Relaxed structures: Fd-3m Ge(111) on P213 RuSi(100)

5 cells of Ge(111) on 3 of RuSi(100), with [1-21] along [011]; the film is strained by −0.3% and −4.1% in the plane and +1.3% along its normal. The learned potential PET-MAD placed the film on the substrate, for up to three pairs of terminations. DFT then relaxed up to 6 Å on each side of the interface, with the rest of the substrate held and the rest of the film rigid, and the same atoms of each slab alone.

The interface (Ge70H5Ru60Si60), relaxed in r2SCAN+rVV10:
195
Lattice="4.7012 4.7012 0 -9.4023 4.7012 0 0 0 60.48" pbc="T T F"
Ru 0.489 2.013 7.257
Si -1.817 2.802 7.289
Ru -4.212 6.714 7.257
Ru 0.489 6.714 7.257
Si -6.518 7.503 7.289
Si -1.817 7.503 7.289
Si -4.279 4.338 7.985
Si 0.423 4.338 7.985
Si -4.279 9.039 7.985
Ru -6.551 5.182 8.14
Ru -1.85 5.182 8.14
Ru 2.851 5.182 8.14
Si -0.424 1.938 9.479
Ru -2.861 2.915 9.472
Ru 1.84 2.915 9.472
Si -5.126 6.639 9.479
Si -0.424 6.639 9.479
Ru -2.861 7.616 9.472
Si -7.449 5.135 10.353
Si -2.748 5.135 10.353
Si 1.954 5.135 10.353
Ru -5.251 4.15 10.492
Ru -0.55 4.15 10.492
Ru -5.251 8.851 10.492
Ru 0.548 1.786 11.711
Ru -4.153 6.488 11.711
Ru 0.548 6.488 11.711
Si -1.935 2.766 11.864
Si 2.766 2.766 11.864
Si -1.935 7.467 11.864
Si -4.288 4.288 12.683
Si 0.413 4.288 12.683
Si -4.288 8.99 12.683
Ru -6.487 5.266 12.835
Ru -1.786 5.266 12.835
Ru 2.915 5.266 12.835
Ru -2.915 2.915 14.057
Ru 1.786 2.915 14.057
Ru -2.915 7.616 14.057
Si -0.413 1.938 14.209
Si -5.114 6.639 14.209
Si -0.413 6.639 14.209
Si -7.465 5.114 15.034
Si -2.763 5.114 15.034
Si 1.938 5.114 15.034
Ru -5.266 4.136 15.186
Ru -0.565 4.136 15.186
Ru 4.136 4.136 15.186
Ru 0.565 1.786 16.407
Ru -4.136 6.487 16.407
Ru 0.565 6.487 16.407
Si -1.938 2.763 16.559
Si 2.763 2.763 16.559
Si -1.938 7.465 16.559
Si -4.288 4.288 17.385
Si 0.413 4.288 17.385
Si -4.288 8.99 17.385
Ru -6.487 5.266 17.537
Ru -1.786 5.266 17.537
Ru 2.915 5.266 17.537
Ru -2.915 2.915 18.758
Ru 1.786 2.915 18.758
Ru -2.915 7.616 18.758
Si -0.413 1.938 18.91
Si -5.114 6.639 18.91
Si -0.413 6.639 18.91
Si -7.465 5.114 19.735
Si -2.763 5.114 19.735
Si 1.938 5.114 19.735
Ru -5.266 4.136 19.887
Ru -0.565 4.136 19.887
Ru 4.136 4.136 19.887
Ru 0.565 1.786 21.108
Ru -4.136 6.487 21.108
Ru 0.565 6.487 21.108
Si -1.938 2.763 21.26
Si 2.763 2.763 21.26
Si -1.938 7.465 21.26
Si -4.288 4.288 22.086
Si 0.413 4.288 22.086
Si -4.288 8.99 22.086
Ru -6.487 5.266 22.238
Ru -1.786 5.266 22.238
Ru 2.915 5.266 22.238
Ru -2.915 2.915 23.459
Ru 1.786 2.915 23.459
Ru -2.915 7.616 23.459
Si -0.413 1.938 23.611
Si -5.114 6.639 23.611
Si -0.413 6.639 23.611
Si -7.474 5.119 24.431
Si -2.767 5.118 24.443
Si 1.939 5.115 24.435
Ru -5.251 4.118 24.578
Ru -0.568 4.143 24.572
Ru -5.257 8.84 24.567
Ru 0.53 1.84 25.806
Ru -4.16 6.485 25.811
Ru 0.563 6.471 25.807
Si -1.948 2.771 25.958
Si 2.749 2.798 25.954
Si -1.96 7.481 25.961
Si -4.322 4.268 26.824
Si 0.42 4.261 26.786
Ru -6.579 5.261 26.784
Si -4.253 8.964 26.754
Ru 2.934 5.226 26.887
Ru -1.811 5.276 26.879
Ru -2.893 2.816 28.156
Ru -2.989 7.506 28.238
Si -0.391 1.934 28.258
Ru 1.853 2.819 28.264
Si -5.153 6.547 28.3
Si -0.469 6.63 28.39
Si -7.651 5.209 28.89
Si 1.676 5.184 28.9
Si -2.971 5.112 28.988
Ru -5.352 4.248 29.116
Ru -0.538 4.281 29.213
Ru 4.206 4.434 29.401
Ge -1.548 1.808 30.661
Ge -3.179 8.116 30.729
Ge 2.231 2.607 30.821
Ge -4.167 4.446 31.247
Ge -0.589 5.585 31.227
Ge 0.103 3.246 31.806
Ge 3.813 4.141 31.829
Ge -6.452 5.14 31.764
Ge -3.527 2.269 32.052
Ge -2.743 6.157 32.116
Ge 0.111 3.304 34.307
Ge 3.934 4.262 34.306
Ge -6.464 5.189 34.281
Ge -3.594 2.344 34.457
Ge -2.709 6.17 34.505
Ge 0.796 1.146 35.202
Ge -5.784 3.058 35.234
Ge -2.025 3.968 35.24
Ge 1.736 4.853 35.202
Ge -4.915 6.775 35.222
Ge 0.792 1.149 37.667
Ge -5.79 3.029 37.667
Ge -2.029 3.97 37.667
Ge 1.732 4.91 37.667
Ge -4.85 6.79 37.667
Ge -1.384 1.794 38.527
Ge 2.377 2.734 38.527
Ge -4.204 4.614 38.527
Ge -0.444 5.555 38.527
Ge -3.264 8.375 38.527
Ge -1.402 1.776 40.977
Ge 2.359 2.716 40.977
Ge -4.223 4.596 40.977
Ge -0.462 5.536 40.977
Ge -3.283 8.357 40.977
Ge -3.578 2.421 41.837
Ge 0.183 3.361 41.837
Ge 3.944 4.301 41.837
Ge -6.398 5.241 41.837
Ge -2.637 6.182 41.837
Ge -3.596 2.402 44.287
Ge 0.165 3.343 44.287
Ge 3.926 4.283 44.287
Ge -6.417 5.223 44.287
Ge -2.656 6.163 44.287
Ge 0.81 1.167 45.146
Ge -5.771 3.047 45.146
Ge -2.011 3.988 45.146
Ge 1.75 4.928 45.146
Ge -4.831 6.808 45.146
Ge 0.815 1.169 47.594
Ge -5.767 3.05 47.594
Ge -2.006 3.99 47.594
Ge 1.755 4.931 47.594
Ge -4.827 6.811 47.594
Ge -1.359 1.816 48.454
Ge 2.402 2.756 48.454
Ge -4.179 4.636 48.454
Ge -0.418 5.577 48.454
Ge -3.239 8.397 48.454
Ge -1.364 1.815 50.897
Ge 2.397 2.755 50.897
Ge -4.185 4.636 50.897
Ge -0.424 5.576 50.897
Ge -3.245 8.396 50.897
Ge -3.537 2.463 51.718
Ge 0.224 3.403 51.718
Ge 3.985 4.343 51.718
Ge -6.357 5.283 51.718
Ge -2.596 6.224 51.718
H -3.53 2.47 53.259
H 0.231 3.41 53.259
H 3.992 4.35 53.259
H -6.35 5.291 53.259
H -2.589 6.231 53.259

The strained slab of Fd-3m Ge(111) alone (Ge70H5), relaxed in r2SCAN+rVV10:
75
Lattice="4.7012 4.7012 0 -9.4023 4.7012 0 0 0 35.84" pbc="T T F"
Ge -1.459 1.653 6.596
Ge -4.255 4.51 6.612
Ge -3.305 8.263 6.608
Ge 2.401 2.619 7.642
Ge -0.495 5.516 7.641
Ge -3.462 2.484 7.809
Ge 4.077 4.347 7.812
Ge -6.365 4.989 7.838
Ge -2.825 6.151 7.837
Ge 0.037 3.15 7.906
Ge -3.653 2.286 10.287
Ge 3.869 4.166 10.289
Ge -6.454 5.119 10.308
Ge -2.701 6.067 10.308
Ge 0.105 3.224 10.387
Ge 0.778 1.041 11.201
Ge -5.807 2.942 11.197
Ge -2.079 3.897 11.201
Ge 1.712 4.831 11.196
Ge -4.879 6.713 11.198
Ge 0.778 1.078 13.641
Ge -5.804 2.958 13.641
Ge -2.043 3.899 13.641
Ge 1.718 4.839 13.641
Ge -4.864 6.719 13.641
Ge -1.398 1.723 14.501
Ge 2.363 2.663 14.501
Ge -4.218 4.544 14.501
Ge -0.458 5.484 14.501
Ge -3.278 8.305 14.501
Ge -1.416 1.705 16.951
Ge 2.345 2.645 16.951
Ge -4.237 4.526 16.951
Ge -0.476 5.466 16.951
Ge -3.297 8.286 16.951
Ge -3.592 2.35 17.811
Ge 0.169 3.29 17.811
Ge 3.93 4.23 17.811
Ge -6.412 5.17 17.811
Ge -2.651 6.111 17.811
Ge -3.61 2.332 20.261
Ge 0.151 3.272 20.261
Ge 3.912 4.212 20.261
Ge -6.431 5.152 20.261
Ge -2.67 6.093 20.261
Ge 0.796 1.096 21.12
Ge -5.786 2.977 21.12
Ge -2.025 3.917 21.12
Ge 1.736 4.857 21.12
Ge -4.845 6.738 21.12
Ge 0.8 1.099 23.568
Ge -5.781 2.979 23.568
Ge -2.02 3.919 23.568
Ge 1.741 4.86 23.568
Ge -4.841 6.74 23.568
Ge -1.373 1.745 24.429
Ge 2.388 2.685 24.429
Ge -4.194 4.566 24.429
Ge -0.433 5.506 24.429
Ge -3.253 8.326 24.429
Ge -1.378 1.744 26.871
Ge 2.383 2.684 26.871
Ge -4.199 4.565 26.871
Ge -0.438 5.505 26.871
Ge -3.259 8.326 26.871
Ge -3.551 2.392 27.692
Ge 0.21 3.332 27.692
Ge 3.971 4.272 27.692
Ge -6.372 5.213 27.692
Ge -2.611 6.153 27.692
H -3.544 2.399 29.233
H 0.217 3.339 29.233
H 3.978 4.28 29.233
H -6.364 5.22 29.233
H -2.604 6.16 29.233
